Relaxed structures: P63/mmc InGaO3(11-20) on Fd-3m Ge(110)

1 cell of InGaO3(11-20) on 3 of Ge(110), with [1-100] along [001]; the film is strained by −0.2% and −1.7% in the plane and +1.2% along its normal. The learned potential PET-MAD placed the film on the substrate, for up to three pairs of terminations. DFT then relaxed up to 6 Å on each side of the interface, with the rest of the substrate held and the rest of the film rigid, and the same atoms of each slab alone.

The interface (22 Ga, 66 Ge, 6 H, 22 In and 66 O atoms), relaxed in r2SCAN+rVV10:
182
Lattice="0 5.658 0 -12.0024 0 0 0 0 53.76" pbc="T T F"
H -11.991 1.942 6.771
H -7.991 1.942 6.771
H -3.99 1.942 6.771
H -10.001 5.136 6.768
H -6 5.136 6.768
H -1.999 5.136 6.768
Ge -11.999 2.852 8.014
Ge -7.998 2.852 8.014
Ge -3.997 2.852 8.014
Ge -9.998 4.229 8.013
Ge -5.997 4.229 8.013
Ge -1.997 4.229 8.013
Ge -9.998 0.001 9.985
Ge -5.998 0.001 9.985
Ge -1.997 0.001 9.985
Ge -11.998 1.418 9.985
Ge -7.998 1.418 9.985
Ge -3.997 1.418 9.985
Ge -12.001 2.829 11.987
Ge -8 2.829 11.987
Ge -3.999 2.829 11.987
Ge -9.999 4.246 11.987
Ge -5.999 4.246 11.987
Ge -1.998 4.246 11.987
Ge -10.002 0 13.988
Ge -6.001 0 13.988
Ge -2 0 13.988
Ge -8.002 1.415 13.988
Ge -4.001 1.415 13.988
Ge 0 1.415 13.988
Ge -8.002 2.829 15.988
Ge -4.001 2.829 15.988
Ge 0 2.829 15.988
Ge -10.002 4.244 15.988
Ge -6.001 4.244 15.988
Ge -2 4.244 15.988
Ge -10.002 0 17.989
Ge -6.001 0 17.989
Ge -2 0 17.989
Ge -8.002 1.415 17.989
Ge -4.001 1.415 17.989
Ge 0 1.415 17.989
Ge -8.002 2.829 19.989
Ge -4.001 2.829 19.989
Ge 0 2.829 19.989
Ge -10.002 4.244 19.989
Ge -6.001 4.244 19.989
Ge -2 4.244 19.989
Ge -10.002 0 21.989
Ge -6.001 0 21.989
Ge -2 0 21.989
Ge -8.002 1.415 21.989
Ge -4.001 1.415 21.989
Ge 0 1.415 21.989
Ge -11.986 2.823 23.98
Ge -8.02 2.823 23.98
Ge -4.002 2.874 23.989
Ge -6.029 4.239 23.992
Ge -1.974 4.238 23.991
Ge -10.003 4.267 24.005
Ge -4.002 1.323 25.895
Ge -6.014 0.023 25.972
Ge -1.99 0.023 25.97
Ge -11.993 1.431 25.983
Ge -8.014 1.429 25.982
Ge -10.004 5.651 26.03
Ge -4.002 2.689 27.896
Ge -11.989 2.975 27.854
Ge -8.02 2.975 27.852
Ge -5.954 4.185 27.897
Ge -2.052 4.186 27.894
Ge -10.004 4.365 28.101
O -5.616 4.815 29.589
O -2.391 4.821 29.584
O -3.998 2.35 29.854
In -7.522 1.898 30.101
In -0.498 1.896 30.101
Ga -4.001 4.203 30.195
O -11.914 5.59 30.206
Ga -10.005 5.642 30.242
O -8.096 5.588 30.206
O -10.001 1.869 30.43
O -5.924 1.258 31.635
Ga -4.003 1.25 31.646
O -2.081 1.255 31.637
O -7.987 3.05 31.829
O -0.021 3.046 31.828
In -6.947 4.942 31.768
In -1.053 4.941 31.772
Ga -10.006 2.982 31.889
O -4.003 4.961 31.862
O -10.006 4.825 31.977
In -6.954 2.113 33.448
O -3.999 2.077 33.425
O -5.932 4.027 33.447
O -2.073 4.025 33.446
Ga -10.004 0.225 33.492
O -8.004 0.239 33.453
O -0.001 0.243 33.453
O -10.007 2.101 33.54
In -1.054 2.112 33.454
Ga -4.002 3.985 33.5
O -5.957 1.21 35.14
Ga -4.003 1.174 35.14
O -2.047 1.183 35.142
O -11.959 3.078 35.142
Ga -10.004 3.084 35.141
O -8.049 3.05 35.14
O -4.002 4.928 35.14
O -10.004 4.989 35.141
In -7.002 4.959 35.14
In -1.002 4.959 35.141
O -11.959 0.249 36.822
O -8.049 0.221 36.82
Ga -10.004 0.255 36.822
In -7.002 2.13 36.82
O -4.002 2.099 36.821
In -1.002 2.13 36.821
O -10.004 2.16 36.821
O -5.957 4.039 36.82
Ga -4.003 4.003 36.82
O -2.047 4.011 36.822
O -5.957 1.21 38.5
Ga -4.003 1.174 38.5
O -2.047 1.183 38.502
O -11.959 3.078 38.502
Ga -10.004 3.084 38.502
O -8.049 3.05 38.5
O -4.002 4.928 38.501
O -10.004 4.989 38.502
In -7.002 4.959 38.5
In -1.002 4.959 38.502
O -11.959 0.249 40.182
O -8.049 0.221 40.181
Ga -10.004 0.255 40.182
In -7.002 2.13 40.18
O -4.002 2.099 40.181
In -1.002 2.13 40.182
O -10.004 2.16 40.182
O -5.957 4.039 40.18
Ga -4.003 4.003 40.18
O -2.047 4.011 40.182
O -5.957 1.21 41.86
Ga -4.003 1.174 41.861
O -2.047 1.183 41.862
O -11.959 3.078 41.862
Ga -10.004 3.084 41.862
O -8.049 3.05 41.861
O -4.002 4.928 41.861
O -10.004 4.989 41.862
In -7.002 4.959 41.86
In -1.002 4.959 41.862
O -8.059 0.216 43.51
Ga -10.017 0.301 43.502
In -7.058 2.118 43.52
In -1.059 2.141 43.516
Ga -4.017 3.957 43.501
O -2.061 4.04 43.512
O -11.966 0.278 43.57
O -3.932 2.049 43.557
O -9.935 2.209 43.558
O -5.966 3.985 43.567
O -5.955 1.05 45.042
O -11.956 3.207 45.042
Ga -3.981 1.055 45.212
Ga -9.983 3.203 45.212
O -3.893 4.829 45.194
O -9.893 5.087 45.193
O -2.013 1.197 45.306
O -8.012 3.058 45.309
In -7.077 4.952 45.32
In -1.075 4.963 45.319
Ga -9.957 0.588 46.693
Ga -3.955 3.667 46.692
In -6.645 2.094 46.773
In -0.647 2.165 46.771
O -8.073 0.523 46.937
O -4.325 1.857 46.864
O -10.327 2.399 46.864
O -2.074 3.736 46.935
O -11.831 0.239 46.965
O -5.829 4.016 46.966

The strained slab of P63/mmc InGaO3(11-20) alone (22 Ga, 22 In and 66 O atoms), relaxed in r2SCAN+rVV10:
110
Lattice="0 5.658 0 -12.0024 0 0 0 0 30.24" pbc="T T F"
O -11.834 0.253 6.671
O -8.081 0.532 6.681
O -2.079 3.752 6.681
O -5.832 4.03 6.671
O -4.325 1.879 6.759
O -10.326 2.406 6.76
Ga -9.963 0.6 6.928
In -6.653 2.104 6.856
In -0.652 2.18 6.857
Ga -3.96 3.685 6.927
O -2.016 1.222 8.312
O -8.018 3.062 8.31
In -7.092 4.964 8.305
In -1.091 4.979 8.307
Ga -3.985 1.071 8.405
Ga -9.989 3.214 8.406
O -3.88 4.847 8.423
O -9.88 5.096 8.424
O -5.956 1.064 8.575
O -11.959 3.221 8.576
O -11.962 0.285 10.048
O -5.961 4.003 10.048
O -8.066 0.231 10.111
Ga -10.019 0.312 10.117
In -7.056 2.133 10.101
O -3.935 2.062 10.06
O -9.94 2.223 10.061
In -1.055 2.153 10.107
Ga -4.018 3.973 10.117
O -2.066 4.052 10.111
O -5.959 1.224 11.759
Ga -4.005 1.187 11.759
O -2.049 1.196 11.76
O -11.961 3.091 11.761
Ga -10.006 3.098 11.76
O -8.05 3.064 11.759
O -4.004 4.941 11.759
O -10.006 5.003 11.76
In -7.004 4.972 11.759
In -1.003 4.973 11.76
O -8.05 0.235 13.439
O -11.961 0.262 13.441
Ga -10.006 0.269 13.44
In -7.004 2.143 13.439
O -4.004 2.112 13.439
In -1.003 2.144 13.44
O -10.006 2.174 13.44
Ga -4.005 4.016 13.439
O -2.049 4.025 13.441
O -5.959 4.053 13.439
O -5.959 1.224 15.119
Ga -4.005 1.187 15.119
O -2.049 1.196 15.121
O -11.961 3.091 15.121
Ga -10.006 3.098 15.121
O -8.05 3.064 15.119
O -4.004 4.941 15.12
O -10.006 5.003 15.12
In -7.004 4.972 15.119
In -1.003 4.973 15.12
O -8.05 0.235 16.799
O -11.961 0.262 16.801
Ga -10.006 0.269 16.801
In -7.004 2.143 16.799
O -4.004 2.112 16.8
In -1.003 2.144 16.801
O -10.006 2.174 16.801
Ga -4.005 4.016 16.799
O -2.049 4.025 16.801
O -5.959 4.053 16.799
O -5.959 1.224 18.479
Ga -4.005 1.187 18.479
O -2.049 1.196 18.481
O -11.961 3.091 18.481
Ga -10.006 3.098 18.481
O -8.05 3.064 18.479
O -4.004 4.941 18.48
O -10.006 5.003 18.481
In -7.004 4.972 18.479
In -1.003 4.973 18.481
O -8.061 0.23 20.129
Ga -10.019 0.314 20.12
In -7.06 2.131 20.139
In -1.06 2.154 20.135
Ga -4.019 3.971 20.12
O -2.063 4.053 20.131
O -11.968 0.292 20.189
O -3.934 2.062 20.176
O -9.937 2.223 20.177
O -5.968 3.999 20.186
O -5.957 1.063 21.661
O -11.958 3.221 21.66
Ga -3.983 1.068 21.831
Ga -9.985 3.216 21.831
O -3.895 4.842 21.813
O -9.895 5.101 21.812
O -2.014 1.21 21.925
O -8.014 3.071 21.928
In -7.078 4.965 21.939
In -1.077 4.976 21.938
Ga -9.959 0.602 23.312
Ga -3.957 3.681 23.311
In -6.646 2.107 23.392
In -0.649 2.178 23.39
O -4.326 1.87 23.483
O -10.329 2.412 23.482
O -11.833 0.253 23.584
O -8.075 0.536 23.555
O -2.075 3.75 23.554
O -5.83 4.03 23.585
